Relaxed structures: Tc3Au on amorphous HfSiO4

The learned potential PET-MAD made the oxide and the electrode by melting and quenching. DFT then relaxed the atoms toward forces of 0.1 eV/Å.

A periodic stack of oxide and electrode (Au20Hf19O76Si19Tc61), relaxed in r2SCAN:
195
Lattice="10.5 0 0 0 10.5 0 0 0 27.4665" pbc="T T T"
Hf 7.295 6.4 0.108
O 2.708 1.191 0.232
O 0.821 9.552 0.297
O 3.39 8.565 0.531
O 8.821 2.975 0.554
O 8.514 0.005 1.121
O 5.97 5.159 1.146
Si 4.824 3.976 1.186
Hf 10.287 7.08 1.282
O 1.804 6.484 1.503
O 3.434 4.665 1.634
O 8.746 5.837 1.596
O 6.846 7.668 1.927
Si 0.82 9.956 1.861
Hf 9.031 1.798 2.04
Si 3.608 8.983 2.153
O 0.403 0.976 2.256
O 5.335 2.928 2.261
Hf 6.851 9.714 2.258
O 10.231 8.872 2.443
O 4.905 9.901 2.372
Si 2.139 5.187 2.454
O 0.909 4.141 2.589
O 2.246 9.762 2.564
O 7.237 1.378 2.904
Hf 6.692 6.009 3.143
O 3.712 7.705 3.112
O 10.484 6.619 3.24
O 7.483 4.042 3.262
Si 6.46 2.74 3.396
Hf 9.562 4.803 3.643
O 3.146 2.123 3.715
O 9.705 2.736 3.704
O 7.901 9.275 3.853
Hf 1.257 2.082 3.976
O 2.464 5.498 4.029
Hf 9.387 8.073 4.253
O 5.259 5.831 4.368
O 8.225 6.361 4.355
O 5.842 2.655 4.837
Hf 3.836 7.037 4.974
O 1.129 0.554 5.166
O 0.08 5.054 5.316
Hf 4.035 2.365 5.516
O 1.983 3.37 5.543
Si 1.678 4.961 5.471
O 0.066 8.704 5.636
O 5.059 8.377 5.752
O 2.67 8.952 5.936
O 4.259 0.514 5.971
Si 1.209 9.743 6.13
O 2.478 6.092 6.325
Si 4.173 9.51 6.494
Au 4.295 3.943 7.711
O 1.116 10.165 7.669
O 4.407 9.478 8.087
Au 6.361 2.186 8.171
Au 9.627 4.045 8.398
Au 6.962 5.018 8.477
Tc 2.673 6.165 8.489
Au 8.667 0.855 8.971
Tc 1.153 1.367 8.998
Au 8.823 7.96 8.959
Tc 0.559 6.091 9.382
Tc 1.387 8.859 9.366
Tc 6.197 9.329 9.4
Tc 1.975 3.744 9.493
Tc 3.55 0.124 9.818
Tc 4.625 5.502 9.931
Tc 3.855 8.112 9.851
Tc 4.315 2.51 10.041
Tc 6.594 7.016 10.264
Tc 6.349 1.076 10.636
Tc 10.063 2.747 10.612
Tc 7.346 3.436 10.589
Tc 0.047 0.211 10.899
Tc 8.927 5.826 10.859
Tc 10.352 8.02 11.152
Tc 8.131 9.572 11.159
Tc 2.137 6.754 11.318
Tc 2.108 1.845 11.383
Tc 2.255 9.517 11.65
Tc 3.585 4.249 11.731
Tc 0.989 4.454 11.832
Tc 5.593 9.092 11.752
Tc 6.505 5.238 12.137
Tc 4.515 6.873 12.207
Tc 4.198 0.77 12.264
Au 8.373 1.454 12.423
Tc 7.976 7.531 12.497
Tc 5.592 2.7 12.567
Au 9.008 4.041 12.871
Tc 10.434 6.486 13.148
Tc 0.427 2.008 13.308
Tc 10.369 9.637 13.294
Tc 2.65 5.698 13.746
Tc 3.121 2.766 13.843
Tc 1.921 8.125 13.891
Au 7.306 9.947 13.897
Tc 2.143 0.337 14.007
Tc 4.362 9.247 13.978
Tc 5.985 7.371 14.166
Tc 5.033 4.993 14.346
Tc 6.951 3.035 14.495
Tc 0.923 4.118 14.562
Au 7.852 5.543 14.749
Tc 5.013 1.111 14.811
Tc 9.526 0.668 15.178
Au 9.004 7.961 15.167
Tc 9.297 3.111 15.553
Tc 3.647 7.158 15.664
Tc 1.028 6.541 15.839
Tc 1.433 2.012 15.957
Tc 0.639 9.466 16.036
Tc 3.099 4.428 16.129
Tc 7.278 1.262 16.18
Au 5.967 9.387 16.224
Tc 2.973 9.718 16.203
Tc 5.758 3.551 16.581
Tc 5.792 5.986 16.646
Tc 3.837 1.927 16.657
Tc 0.411 4.434 17.084
Tc 8.836 5.569 17.15
Tc 10.276 7.619 17.674
Au 8.928 10.203 17.742
Tc 8.221 2.928 17.763
Tc 2.216 7.65 17.875
Au 7.5 7.816 17.944
Tc 3.622 5.855 18.208
Au 4.779 8.304 18.341
Au 5.898 1.583 18.538
Au 0.023 1.864 18.46
Tc 7.05 4.88 18.514
Au 2.362 3.415 18.623
Au 3.503 0.269 18.738
Au 0.974 9.81 18.94
O 4.47 5.803 20.24
O 7.173 5 20.612
O 8.625 9.839 20.767
Hf 2.745 5.036 20.934
O 6.792 7.761 21.017
Hf 9.525 1.056 21.145
O 9.403 7.306 21.23
O 0.917 1.553 21.276
O 8.242 2.543 21.391
Si 8.234 8.421 21.394
O 1.069 5.861 21.485
O 2.98 3.228 21.642
Si 7.933 4.064 21.706
Hf 5.816 6.176 21.68
Si 10.147 6.185 22.123
Si 2.137 1.97 22.208
O 9.248 4.826 22.229
O 3.076 0.671 22.489
O 3.924 5.861 22.714
O 6.68 4.247 22.819
O 8.108 8.709 23.013
O 5.5 9.409 23.068
O 9.707 0.705 23.175
O 5.677 1.845 23.35
O 6.241 6.916 23.588
Si 6.654 8.454 23.636
O 1.573 2.422 23.666
O 10.291 6.713 23.668
Hf 4.471 0.406 23.765
Si 5.986 3.288 23.976
O 2.036 4.9 24.148
Si 3.623 5.29 24.207
O 4.615 4.019 24.425
Si 10.084 0.374 24.664
Si 1.371 3.558 24.759
O 10.313 3.705 25.083
O 9.633 9.326 25.149
O 1.106 0.388 25.207
O 6.994 3.072 25.202
O 6.864 9.047 25.23
Hf 10.336 7.46 25.407
O 3.733 1.326 25.46
O 3.675 6.128 25.602
O 4.274 9.413 25.618
O 1.73 8.185 25.68
O 9.062 1.1 25.799
Hf 8.687 3.422 26.094
O 2.144 3.316 26.183
O 8.238 5.361 26.244
Si 5.607 8.873 26.346
Hf 2.416 10.14 26.452
Si 3.31 2.311 26.683
Hf 8.319 9.887 26.696
O 5.72 7.353 26.803
O 0.576 6.339 26.917
Hf 2.581 6.926 26.982
O 8.874 7.907 27.194
O 4.544 3.198 27.27
O 6.366 9.825 27.455

A periodic stack of oxide and electrode (Au20Hf19O76Si19Tc61), relaxed in r2SCAN:
195
Lattice="10.5 0 0 0 10.5 0 0 0 26.7784" pbc="T T T"
O 6.84 5.316 0.141
O 3.1 5.581 0.062
O 4.999 3.534 0.159
Si 3.436 3.981 0.156
O 2.952 8.3 0.207
Si 2.526 9.868 0.237
Si 6.124 6.769 0.3
Si 6.599 3.733 0.388
O 6.275 0.084 0.925
O 10.354 6.558 0.89
O 7.133 7.831 0.929
Si 10.032 10.43 0.861
Si 3.323 6.896 0.992
O 3.516 0.239 1.232
O 1.153 10.056 1.151
O 4.887 6.777 1.388
O 2.919 3.468 1.617
O 9.215 9.311 1.635
O 10.102 1.312 1.733
O 10.395 3.893 1.733
O 7.311 3.35 1.774
Si 4.99 0.333 1.934
O 2.415 6.794 2.321
Hf 7.366 9.232 2.273
Hf 0.279 5.602 2.572
Hf 8.99 2.905 2.697
O 5.128 1.661 2.791
O 5.186 9.557 2.944
Hf 1.304 0.943 2.968
O 7.949 0.639 3.135
Si 2.989 3.659 3.212
O 1.865 4.715 3.641
O 2.715 2.151 3.816
O 9.285 4.785 3.819
O 4.38 4.026 3.971
O 7.049 8.262 4.027
O 0.032 2.054 4.133
O 0.623 6.911 4.331
O 1.242 10.147 4.267
Hf 2.785 6.629 4.389
O 4.825 6.863 4.539
O 7.867 2.734 4.601
Si 7.716 1.083 4.659
Hf 4.726 1.892 4.74
O 3.085 8.486 5.028
Hf 5.059 9.017 4.967
O 6.278 0.521 5.134
Si 7.432 7.526 5.435
O 3.826 0.266 5.468
O 7.149 5.902 5.502
O 8.952 0.615 5.623
O 8.969 7.898 5.618
Si 10.227 1.645 5.692
Hf 8.69 4.473 5.743
Hf 5.045 5.135 5.755
Si 10.42 7.219 5.767
O 3.145 5.488 5.96
O 5.535 3.156 6.051
Hf 2.089 9.828 6.188
O 9.903 3.028 6.447
O 6.406 8.298 6.436
O 10.104 5.788 6.502
O 0.862 8.256 6.538
O 0.9 0.969 6.577
Tc 6.681 2.996 7.91
Au 8.401 0.518 8.164
Au 3.86 9.005 8.267
Tc 8.846 3.292 8.478
Au 5.006 4.932 8.554
Au 5.643 0.731 8.717
Tc 0.555 1.222 8.688
Au 2.389 5.358 8.676
Tc 10.18 5.446 8.728
Tc 6.479 8.438 8.74
Au 3.495 2.535 8.799
Au 7.49 5.829 8.789
Au 1.304 7.898 8.907
Tc 0.927 3.284 9.602
Tc 2.236 0.006 9.721
Tc 4.766 7.074 10.063
Tc 9.285 7.394 10.274
Tc 7.033 2.86 10.36
Tc 7.877 9.914 10.389
Tc 10.399 9.669 10.462
Tc 8.923 4.58 10.923
Au 4.978 9.676 10.862
Tc 0.825 6.115 10.963
Au 9.502 1.808 11.12
Au 3.699 4.565 11.112
Tc 6.895 7.584 11.116
Tc 2.804 1.799 11.325
Tc 2.739 7.927 11.25
Tc 6.441 5.078 11.529
Tc 4.946 2.397 12.13
Tc 6.932 0.854 12.157
Au 1.126 3.648 12.239
Tc 1.564 10.286 12.319
Tc 0.297 7.986 12.7
Tc 8.767 6.491 12.755
Tc 9.412 10.143 12.827
Tc 4.817 6.979 12.896
Tc 7.546 3.133 12.989
Tc 2.375 6.013 12.998
Tc 4.313 0.024 13.221
Au 6.771 8.932 13.41
Tc 5.028 4.549 13.691
Tc 9.567 4.452 13.662
Tc 2.799 8.473 13.773
Tc 2.309 1.732 13.864
Tc 10.301 1.789 13.959
Tc 6.827 6.153 14.418
Tc 5.643 1.772 14.541
Tc 7.955 0.79 14.743
Tc 0.77 6.818 14.892
Tc 0.962 10.056 14.883
Tc 1.265 4.134 15.021
Au 8.894 8.483 15.018
Tc 3.276 5.704 15.332
Tc 4.995 8.073 15.332
Tc 3.739 3.081 15.442
Tc 7.777 3.58 15.409
Tc 3.441 10.444 15.659
Tc 9.119 5.797 15.784
Tc 6.196 10.129 16.026
Tc 9.81 0.567 16.398
Tc 2.573 8.029 16.406
Tc 10.033 3.145 16.541
Tc 5.689 4.759 16.502
Tc 1.749 1.829 16.78
Tc 7.153 6.991 16.884
Tc 0.007 8.268 17.063
Tc 4.885 1.546 17.232
Tc 4.58 6.746 17.425
Au 7.61 1.829 17.539
Tc 3.401 4.107 17.525
Au 0.956 5.455 17.567
Tc 1.722 10.049 17.706
Tc 8.153 4.704 17.769
Au 8.08 9.56 17.915
Tc 4.15 9.814 18.008
Tc 9.159 7.007 18.454
Tc 2.969 1.597 18.799
Au 5.71 3.502 18.901
Au 2.31 7.52 18.995
Hf 0.244 2.891 19.241
Au 6.002 8.16 19.154
O 9.29 4.21 19.835
O 9.824 1.471 20.212
O 9.188 7.49 20.306
O 1.978 2.566 20.372
O 6.997 4.754 21.025
Si 8.555 4.419 21.273
O 7.533 0.806 21.361
O 3.771 4.082 21.529
Si 9.041 1.349 21.597
Si 9.623 7.158 21.799
Si 2.607 3.034 21.853
O 9.269 5.581 22.143
O 0.716 7.337 22.063
O 5.699 2.529 22.225
O 8.836 2.989 22.17
Hf 5.547 4.472 22.397
Si 6.396 1.13 22.48
O 1.413 3.805 22.647
O 5.301 10.464 22.615
O 9.768 0.48 22.725
O 3.006 1.758 22.809
O 8.799 8.13 22.814
O 1.771 9.796 23.231
O 6.319 7.529 23.3
O 4.454 5.751 23.612
Hf 3.64 0.089 23.715
Hf 1.726 7.77 23.666
O 7.007 4.381 23.826
O 7.297 1.427 23.881
O 3.77 8.286 23.911
Si 7.701 8.033 24.004
Si 4.971 7.166 24.138
Hf 0.271 0.145 24.389
Hf 8.381 3.232 24.399
O 0.005 2.187 24.595
Hf 1.098 3.899 24.561
O 1.274 6.022 24.686
O 7.386 9.415 24.784
O 0.31 8.423 24.928
O 8.269 7.022 25.122
O 9.715 4.595 25.173
O 4.88 0.529 25.255
O 2.222 0.032 25.589
Hf 6.724 0.519 25.643
O 2.591 3.333 25.741
Hf 10.067 6.594 25.746
O 5.4 7.226 25.705
O 9.597 0.144 26.125
O 7.329 2.665 26.112

A periodic stack of oxide and electrode (Au20Hf19O76Si19Tc61), relaxed in r2SCAN:
195
Lattice="10.5 0 0 0 10.5 0 0 0 26.6951" pbc="T T T"
O 6.531 1.441 -0.002
Hf 6.03 3.512 0.182
O 5.958 6.909 0.296
O 4.249 0.324 0.359
O 9.259 8.712 0.355
O 9.541 1.201 0.612
O 6.498 9.459 0.57
O 2.074 9.091 0.819
Si 5.747 0.344 0.952
O 4.42 4.859 1.007
Hf 2.56 0.737 1.359
O 9.339 6.453 1.441
O 2.36 6.669 1.436
Si 6.031 8.1 1.399
O 0.616 4.253 1.746
O 3.088 2.537 1.837
O 6.857 4.21 1.997
Hf 2.53 4.456 1.982
O 4.585 8.392 2.011
Si 9.692 1.25 2.228
O 5.798 0.711 2.501
O 7.19 7.874 2.468
O 0.81 1.014 2.641
Hf 9.382 4.619 2.602
Hf 9.029 8.463 2.605
O 8.925 10.411 2.714
O 9.181 2.643 2.84
Hf 2.7 8.157 2.772
O 3.052 10.233 3.18
O 0.694 8.435 3.325
O 5.385 6.05 3.39
Si 6.28 4.68 3.47
O 2.67 4.508 3.933
O 10.285 5.527 4.068
O 5.441 3.501 4.206
Hf 5.128 10.47 4.211
O 7.61 5.025 4.365
O 3.359 7.303 4.407
Hf 1.79 0.853 4.52
Si 4.966 7.093 4.608
O 9.054 8.412 4.617
O 5.524 8.623 4.632
Si 0.129 8.613 4.896
O 1.313 2.612 5.13
O 3.71 1.141 5.165
Si 2.206 3.942 5.377
O 0.703 10.021 5.44
O 6.255 0.948 5.479
Si 0.053 5.888 5.62
O 0.653 7.394 5.801
Hf 5.159 2.594 5.918
O 5.577 6.386 5.921
O 1.268 4.98 6.182
O 3.437 3.645 6.421
Hf 7.299 5.541 6.426
O 9.254 5.657 6.506
O 6.528 3.772 6.851
Au 7.341 0.29 7.437
Au 8.018 8.145 7.914
Au 9.044 2.304 8.192
Au 2.821 9.662 8.337
Au 1.105 1.267 8.396
Au 2.152 6.02 8.363
Au 0.183 8.547 8.572
Au 5.451 8.938 8.621
Tc 3.499 3.522 8.667
Au 5.137 6.124 8.826
Tc 6.412 3.626 8.917
Tc 4.367 1.262 8.986
Tc 0.587 3.964 9.345
Tc 8.935 10.36 9.678
Tc 6.763 1.376 9.847
Tc 8.448 4.315 9.835
Tc 10.345 6.32 10.047
Tc 7.717 6.744 10.077
Au 2.371 7.794 10.324
Tc 2.338 2.326 10.569
Tc 10.038 2.017 10.722
Tc 3.339 5.051 10.7
Tc 6.963 9.39 10.911
Tc 4.833 2.873 11.034
Au 0.935 10.149 10.963
Tc 4.403 10.299 10.96
Tc 4.934 7.776 11.164
Tc 6.019 5.119 11.261
Tc 0.832 4.367 11.68
Tc 7.533 2.949 11.762
Tc 9.154 8.276 11.871
Tc 8.876 0.347 12.264
Au 8.817 5.412 12.27
Tc 6.241 0.751 12.429
Tc 0.738 6.999 12.386
Tc 6.967 7.341 12.61
Au 2.723 8.862 12.79
Tc 1.093 1.611 12.947
Tc 2.943 3.662 12.912
Tc 3.629 1.267 12.963
Tc 9.624 3.022 13.261
Au 4.485 6.078 13.268
Tc 5.629 3.382 13.536
Tc 5.302 8.935 13.541
Tc 0.183 9.544 13.69
Tc 0.244 5.261 14.161
Tc 7.768 9.64 14.317
Tc 7.666 1.864 14.435
Tc 9.211 7.308 14.442
Tc 7.668 4.718 14.65
Tc 2.462 0.012 14.942
Tc 5.29 0.699 14.886
Tc 10.124 1.095 15.111
Tc 1.202 3.147 15.106
Tc 6.544 7.161 15.109
Tc 1.415 7.904 15.154
Tc 3.718 2.759 15.262
Au 2.69 5.507 15.303
Tc 3.858 8.133 15.499
Tc 5.33 4.988 15.743
Tc 9.138 3.35 16.14
Tc 10.036 9.291 16.223
Tc 6.132 2.625 16.435
Tc 9.752 5.839 16.439
Tc 7.915 0.605 16.749
Tc 5.943 9.542 16.663
Tc 8.043 8.008 16.804
Tc 1.438 1.649 17.072
Tc 7.484 5.467 17.057
Tc 2.015 9.591 17.136
Tc 3.999 0.995 17.223
Tc 2.969 3.567 17.384
Tc 5.256 7.145 17.441
Tc 10.067 0.575 17.963
Au 0.425 4.045 18.137
Au 2.783 6.292 18.068
Au 0.343 7.518 18.122
Tc 4.036 8.998 18.314
Tc 6.117 0.671 18.449
Au 8.128 2.816 18.539
Au 5.273 4.674 18.483
Si 3.855 1.813 19.467
O 4.19 3.364 20.034
O 3.679 9.05 20.413
O 2.665 1.273 20.504
O 5.137 1.121 20.553
O 7.428 3.036 20.997
O 2.215 6.688 21.155
Si 3.499 7.669 21.247
O 4.885 6.84 21.333
O 10.3 2.313 21.633
Hf 5.541 3.007 21.553
Hf 3.918 0.012 22.012
Hf 1.666 2.248 21.982
O 8.327 0.268 22.255
O 1.986 4.239 22.305
Si 1.608 5.806 22.403
Hf 8.515 2.227 22.457
O 7.05 5.869 22.576
O 0.075 6.186 22.636
O 1.887 0.275 22.662
O 3.888 2.24 22.708
O 4.846 4.653 22.737
Si 5.506 6.172 22.688
O 3.303 8.433 22.721
O 5.848 9.939 22.654
O 8.131 8.226 23.012
Si 7.436 9.667 23.016
O 6.45 2.147 23.245
Hf 8.762 6.359 23.436
O 8.826 4.126 23.682
O 2.562 6.154 23.731
O 4.987 7.1 23.945
O 3.938 0.084 24.197
O 1.726 2.362 24.151
Hf 3.661 3.768 24.206
Si 3.391 7.521 24.175
Hf 1.884 0.065 24.619
Hf 5.666 0.936 24.598
O 8.817 1.804 24.655
O 7.314 10.111 24.655
O 0.002 10.058 24.868
O 2.4 8.561 25.043
Si 8.93 3.363 25.115
O 4.729 2.56 25.384
O 5.221 4.924 25.408
O 8.814 6.583 25.393
Si 1.332 2.901 25.669
O 10.385 3.558 25.801
O 2.453 4.022 25.911
Hf 8.956 10.482 25.892
O 3.501 6.882 25.973
O 7.773 3.836 26.128
O 0.689 7.053 26.231
O 1.618 1.407 26.342
Si 4.741 5.966 26.55
Si 9.63 7.137 26.665
Si 2.113 7.662 26.689

A periodic stack of oxide and electrode (Au20Hf19O76Si19Tc61), relaxed in r2SCAN:
195
Lattice="10.5 0 0 0 10.5 0 0 0 27.3398" pbc="T T T"
Hf 0.674 9.346 0.039
O 2.76 10.093 0.081
O 0.907 3.227 0.329
Si 7.838 9.038 0.293
O 4.465 7.888 0.445
O 7.58 0.142 0.549
Hf 6.618 4.366 0.627
O 0.186 0.489 0.904
O 3.214 1.955 1.021
Hf 9.78 4.598 1.044
O 1.686 7.996 1.351
O 6.149 2.354 1.532
O 7.597 8.101 1.575
Si 6.589 0.766 1.667
Hf 1.156 1.888 1.826
Hf 3.729 9.154 1.771
O 4.81 4.689 1.912
O 5.269 10.377 1.889
O 7.909 5.221 1.978
O 9.958 3.053 2.448
O 10.175 6.437 2.395
Hf 4.306 2.788 2.63
Si 0.896 7.488 2.689
O 2.251 10.417 2.688
O 7.527 0.691 3.05
Hf 8.133 6.903 3.091
O 2.331 3.158 3.166
O 0.138 8.877 3.226
O 4.373 8.094 3.329
Hf 4.389 5.982 3.519
O 6.261 6.49 3.814
O 2 6.944 3.764
Si 1.096 10.114 3.799
O 0.474 1.155 3.852
O 4.383 1.384 3.989
Hf 9.005 2.285 4.136
O 7.677 8.674 4.18
O 7.266 3.132 4.402
O 4.768 4.049 4.38
Si 7.591 10.267 4.441
Hf 1.619 2.927 5.046
O 8.741 6.02 5.025
Hf 5.669 8.189 5.146
O 8.752 0.573 5.183
O 1.676 9.575 5.17
O 6.184 10.248 5.25
O 10.121 3.354 5.393
Si 6.02 3.551 5.353
O 4.135 6.648 5.431
Hf 2.472 7.819 5.703
Hf 4.392 0.788 5.833
O 1.8 4.659 5.831
O 4.09 9.182 6.047
O 2.638 1.731 6.182
O 6.498 4.813 6.233
O 5.544 2.352 6.317
Si 7.631 5.979 6.285
Hf 10.459 5.342 6.398
O 0.784 7.094 6.458
O 6.835 7.36 6.497
O 8.682 5.579 7.447
Au 4.352 4.677 8.105
Au 10.299 0.179 8.262
Au 2.332 2.741 8.356
Au 1.445 8.496 8.515
Au 4.389 9.84 8.703
Au 8.226 1.922 8.893
Au 3.762 7.155 9.101
Au 8.5 8.682 9.052
Au 0.246 4.699 9.241
Au 5.292 2.152 9.267
Au 7.846 5.936 9.602
Tc 2.091 0.292 9.878
Tc 0.377 2.101 10.231
Tc 6.676 10.442 10.157
Tc 6.083 8.055 10.267
Tc 2.662 4.976 10.354
Tc 5.192 4.948 10.603
Au 10.383 7.361 10.607
Tc 9.223 0.285 10.898
Tc 7.344 3.433 10.904
Tc 2.944 2.56 10.956
Tc 2.274 8.68 11.226
Tc 4.38 0.254 11.367
Tc 9.384 4.92 11.687
Tc 4.09 6.979 11.924
Tc 5.281 2.62 12.025
Tc 6.871 6.386 12.048
Tc 1.035 3.539 12.226
Tc 8.195 8.688 12.156
Tc 1.263 0.576 12.279
Tc 7.164 0.83 12.332
Tc 9.155 2.459 12.363
Tc 1.482 6.045 12.412
Tc 5.731 8.908 12.584
Tc 3.641 4.512 12.738
Tc 9.431 6.802 13.212
Tc 0.729 8.55 13.199
Tc 7.256 4.358 13.37
Tc 3.235 9.407 13.431
Tc 9.602 0.008 13.535
Tc 2.831 1.824 13.65
Tc 5.213 0.603 14.025
Tc 5.268 5.904 14.188
Tc 2.955 6.929 14.352
Tc 0.119 2.357 14.486
Tc 1.888 4.404 14.643
Tc 9.367 4.548 14.611
Tc 7.392 9.74 14.556
Tc 7.737 2.152 14.659
Au 5.089 3.184 14.716
Tc 7.456 7.075 14.781
Tc 0.644 6.591 15.136
Tc 5.146 8.505 15.111
Tc 1.29 10.43 15.057
Tc 9.588 8.513 15.657
Tc 9.237 0.671 16.035
Tc 6.903 4.589 16.147
Tc 4.027 0.434 16.215
Tc 2.523 8.57 16.197
Au 2.1 2.266 16.347
Tc 3.665 4.747 16.414
Tc 6.49 1.025 16.617
Tc 5.349 6.714 16.744
Tc 9.109 3.132 16.798
Tc 8.876 6.118 16.823
Tc 0.637 4.508 16.873
Tc 7.165 9.066 16.966
Tc 0.558 0.055 17.534
Tc 4.599 2.608 17.451
Tc 0.784 6.921 17.589
Tc 4.619 9.105 17.611
Tc 9.526 8.543 18.05
Tc 7.322 6.873 18.312
Tc 0.198 2.282 18.415
Au 3.225 6.592 18.425
Au 7.091 2.834 18.537
Tc 2.471 3.904 18.521
Au 8.519 0.545 18.669
Au 5.353 4.907 18.807
Au 2.781 1.172 18.94
Au 2.159 9 19.025
O 10.056 5.02 20.28
O 7.717 6.672 20.522
O 2.176 4.108 20.6
O 6.322 9.618 20.695
O 7.734 3.967 20.89
Si 8.598 5.339 20.957
Hf 3.62 2.653 21.228
Si 0.857 4.815 21.263
O 4.433 0.881 21.644
O 5.257 3.579 21.583
O 6.986 1.574 21.706
Si 5.952 0.31 21.75
O 1.238 6.266 21.837
Si 6.789 3.162 21.938
Hf 6.751 8.072 21.891
O 0.457 3.758 22.422
O 8.944 5.535 22.504
O 5.135 7.217 22.587
O 1.502 8.642 22.929
O 6.307 9.887 23.096
Si 1.367 7.074 23.233
O 1.104 1.383 23.312
O 2.911 3.206 23.255
O 8.16 7.864 23.261
O 7.156 3.623 23.444
Si 1.258 2.955 23.567
Si 8.915 6.524 23.767
O 2.797 6.535 23.889
Si 4.419 6.619 23.915
Hf 1.925 10.214 24.03
O 5.118 5.107 24.099
O 0 6.764 24.131
O 5.26 1.7 24.224
O 3.784 9.788 24.492
Si 6.682 4.619 24.626
O 7.849 5.748 24.797
Hf 4.134 3.161 24.982
O 0.81 3.576 24.983
Hf 5.497 10.421 24.951
O 4.94 7.418 25.211
O 0.877 9.68 25.493
O 2.85 1.674 25.684
O 6.057 3.785 25.896
O 2.968 4.334 26.193
Si 1.365 4.208 26.403
O 6.643 8.739 26.474
O 5.028 0.8 26.729
Si 5.561 7.467 26.713
O 0.459 5.452 26.932
Si 3.459 0.995 27.032
O 6.301 6.126 27.128
O 9.309 8.741 27.096
O 8.403 3.84 27.285
